Relaxed structures from a DFT study of a vacancy of O next to a vacancy of O in BeO (P63mc)

They can include metastable forms, forms that only their symmetry keeps from distorting, and reference structures, such as a clean host or a free molecule. Many lattices were held, and may come from another functional. Learned potentials proposed many of the starting structures, and made any amorphous part.

A supercell with the defect (112 Be and 110 O atoms, charge +2), relaxed in r2SCAN:
222
Lattice="-1.3454 -11.6513 4.3706 -9.4176 -6.9908 -4.3706 9.4176 2.3303 -8.7411" pbc="T T T"
O 0.009 -7.763 -11.458
O -1.333 -5.439 -11.458
O 1.37 -5.436 -11.466
O 2.694 -3.119 -11.459
Be 0.01 -6.219 -10.942
Be 1.351 -3.881 -10.94
O -1.349 -13.204 -9.278
O -0.007 -10.88 -9.279
O -1.337 -8.54 -9.274
O 1.353 -8.538 -9.276
O -2.698 -6.217 -9.279
O 0.01 -6.21 -9.276
O 1.345 -3.888 -9.274
O 4.033 -3.892 -9.285
O 5.382 -1.546 -9.279
Be -1.353 -14.75 -8.742
Be -0.005 -12.437 -8.741
Be 1.32 -10.154 -8.739
Be -1.351 -10.099 -8.74
Be -2.693 -7.771 -8.742
Be -0.009 -7.773 -8.725
Be -1.406 -5.432 -8.739
Be 2.688 -3.093 -8.726
Be 5.417 -3.059 -8.74
Be 6.732 -0.769 -8.74
Be 2.692 -8.152 -8.613
Be 4.351 -5.255 -8.632
Be 1.013 -5.243 -8.611
O -1.34 -14.762 -7.087
O -2.691 -12.429 -7.092
O 0.002 -12.432 -7.091
O 2.69 -12.431 -7.09
O -4.035 -10.099 -7.092
O -1.345 -10.099 -7.091
O 1.345 -10.096 -7.096
O 4.037 -10.098 -7.094
O -5.384 -7.769 -7.078
O -2.69 -7.768 -7.092
O -0.001 -7.768 -7.086
O 2.691 -7.77 -7.11
O 5.383 -7.768 -7.089
O -4.035 -5.437 -7.093
O -1.343 -5.439 -7.095
O 1.343 -5.435 -7.108
O 4.035 -5.437 -7.119
O 6.724 -5.438 -7.098
O 0.003 -3.106 -7.093
O 2.691 -3.105 -7.087
O 5.378 -3.108 -7.097
O 8.073 -3.105 -7.091
O 4.037 -0.776 -7.09
O 6.729 -0.777 -7.091
Be -2.692 -15.534 -6.56
Be -4.036 -13.206 -6.556
Be -1.347 -13.201 -6.561
Be 1.346 -13.202 -6.554
Be -5.375 -10.881 -6.563
Be -2.691 -10.877 -6.556
Be -0.007 -10.881 -6.551
Be -1.356 -8.552 -6.551
Be -4.03 -8.548 -6.57
Be -5.381 -6.204 -6.572
Be -2.698 -6.216 -6.554
Be 2.69 -6.215 -6.563
Be 6.733 -3.879 -6.552
Be 8.072 -1.553 -6.556
Be 5.382 -1.544 -6.552
Be 6.725 0.776 -6.562
Be 2.69 -10.882 -6.549
Be 1.316 -8.558 -6.527
Be 4.066 -8.558 -6.528
Be -0.026 -6.234 -6.527
Be 5.406 -6.232 -6.533
Be -1.351 -3.88 -6.55
Be 4.032 -3.853 -6.531
Be 1.349 -3.85 -6.526
Be 2.691 -1.539 -6.549
O -5.382 -15.535 -4.906
O -2.688 -15.536 -4.901
O -6.726 -13.204 -4.904
O -4.035 -13.205 -4.905
O -1.348 -13.194 -4.907
O 1.345 -13.213 -4.903
O -5.376 -10.881 -4.91
O -2.693 -10.87 -4.904
O 0.001 -10.874 -4.905
O 2.689 -10.874 -4.906
O 5.381 -10.872 -4.905
O -4.029 -8.542 -4.908
O -1.346 -8.543 -4.903
O 1.345 -8.544 -4.904
O 4.036 -8.544 -4.905
O 6.727 -8.544 -4.904
O -5.377 -6.208 -4.908
O -2.689 -6.214 -4.905
O 0.001 -6.215 -4.904
O 2.691 -6.214 -4.93
O 5.379 -6.214 -4.908
O -1.342 -3.887 -4.906
O 1.348 -3.883 -4.901
O 4.034 -3.884 -4.905
O 6.725 -3.882 -4.909
O 2.691 -1.554 -4.899
O 5.382 -1.555 -4.904
O -6.715 -8.537 -4.822
Be -5.393 -17.087 -4.373
Be -6.727 -14.76 -4.372
Be -4.047 -14.755 -4.37
Be -1.382 -14.706 -4.366
Be -5.379 -12.438 -4.373
Be -2.697 -12.418 -4.37
Be 0.001 -12.42 -4.367
Be 2.689 -12.422 -4.367
Be -6.723 -10.154 -4.408
Be -4.032 -10.1 -4.376
Be -1.345 -10.098 -4.369
Be 1.345 -10.101 -4.363
Be 4.034 -10.101 -4.365
Be 6.719 -10.095 -4.37
Be -2.683 -7.764 -4.371
Be -0.003 -7.77 -4.361
Be 2.69 -7.768 -4.365
Be 5.383 -7.769 -4.362
Be -8.118 -7.736 -4.407
Be -5.328 -7.736 -4.441
Be -4.029 -5.433 -4.372
Be -1.346 -5.436 -4.365
Be 1.346 -5.439 -4.367
Be 4.035 -5.439 -4.368
Be 6.727 -5.434 -4.367
Be -2.685 -3.118 -4.37
Be -0.004 -3.105 -4.366
Be 2.691 -3.102 -4.361
Be 5.385 -3.107 -4.369
Be 1.347 -0.775 -4.368
Be 4.036 -0.775 -4.372
Be -6.63 -8.489 -2.769
O -8.072 -17.086 -2.721
O -6.726 -14.755 -2.718
O -4.035 -14.758 -2.721
O -8.068 -12.417 -2.717
O -5.382 -12.421 -2.717
O -2.692 -12.424 -2.719
O 0.001 -12.427 -2.718
O -6.714 -10.078 -2.726
O -4.046 -10.089 -2.718
O -1.349 -10.098 -2.719
O 1.345 -10.097 -2.718
O 4.038 -10.098 -2.72
O -2.718 -7.771 -2.718
O -0.007 -7.768 -2.72
O 2.69 -7.766 -2.724
O 5.384 -7.769 -2.719
O -4.053 -5.459 -2.718
O -1.352 -5.442 -2.718
O 1.346 -5.439 -2.724
O 4.035 -5.439 -2.725
O -2.694 -3.114 -2.72
O -0.002 -3.11 -2.719
O 2.692 -3.101 -2.705
O 1.352 -0.78 -2.704
Be -8.071 -15.533 -2.188
Be -5.382 -15.533 -2.186
Be -9.418 -13.205 -2.192
Be -6.726 -13.207 -2.191
Be -4.033 -13.206 -2.191
Be -1.345 -13.193 -2.18
Be -8.071 -10.864 -2.201
Be -5.376 -10.872 -2.199
Be -2.686 -10.873 -2.185
Be 0.001 -10.872 -2.183
Be 2.69 -10.871 -2.183
Be -4.061 -8.548 -2.208
Be -1.347 -8.549 -2.189
Be 1.345 -8.544 -2.185
Be 4.035 -8.544 -2.185
Be -5.397 -6.234 -2.208
Be -2.695 -6.218 -2.189
Be -0.002 -6.216 -2.185
Be 2.69 -6.216 -2.184
Be -4.04 -3.886 -2.189
Be -1.347 -3.888 -2.185
Be 1.339 -3.89 -2.192
Be -0.004 -1.559 -2.191
Be 2.694 -1.552 -2.202
O -9.42 -17.857 -0.539
O -8.073 -15.537 -0.533
O -5.38 -15.537 -0.532
O -6.727 -13.204 -0.53
O -4.028 -13.212 -0.537
O -1.343 -13.204 -0.532
O -5.386 -10.873 -0.533
O -2.699 -10.871 -0.533
O -0.002 -10.877 -0.531
O 2.688 -10.877 -0.532
O -4.046 -8.541 -0.544
O -1.34 -8.547 -0.539
O 1.347 -8.544 -0.536
O -2.692 -6.214 -0.532
O 0.001 -6.215 -0.534
O -1.344 -3.882 -0.533
O 1.345 -3.887 -0.537
O -0.002 -1.553 -0.536
Be -8.074 -17.084 -0.006
Be -6.727 -14.77 0.001
Be -5.355 -12.486 0.003
Be -2.685 -12.43 0.002
Be -4.026 -10.106 0.014
Be -1.341 -10.102 0
Be 1.344 -10.096 -0.003
Be -2.631 -7.761 0
Be 0.012 -7.769 -0.002
Be -1.335 -5.432 0.001
Be 1.345 -5.447 -0.002
Be -0.003 -3.109 -0.004
O -1.346 -10.098 1.649
O 0.001 -7.766 1.649
O -2.69 -12.43 1.65
Be -4.03 -13.213 2.189
Be -2.68 -10.881 2.189
Be 0.002 -10.867 2.177
Be -1.337 -8.546 2.186
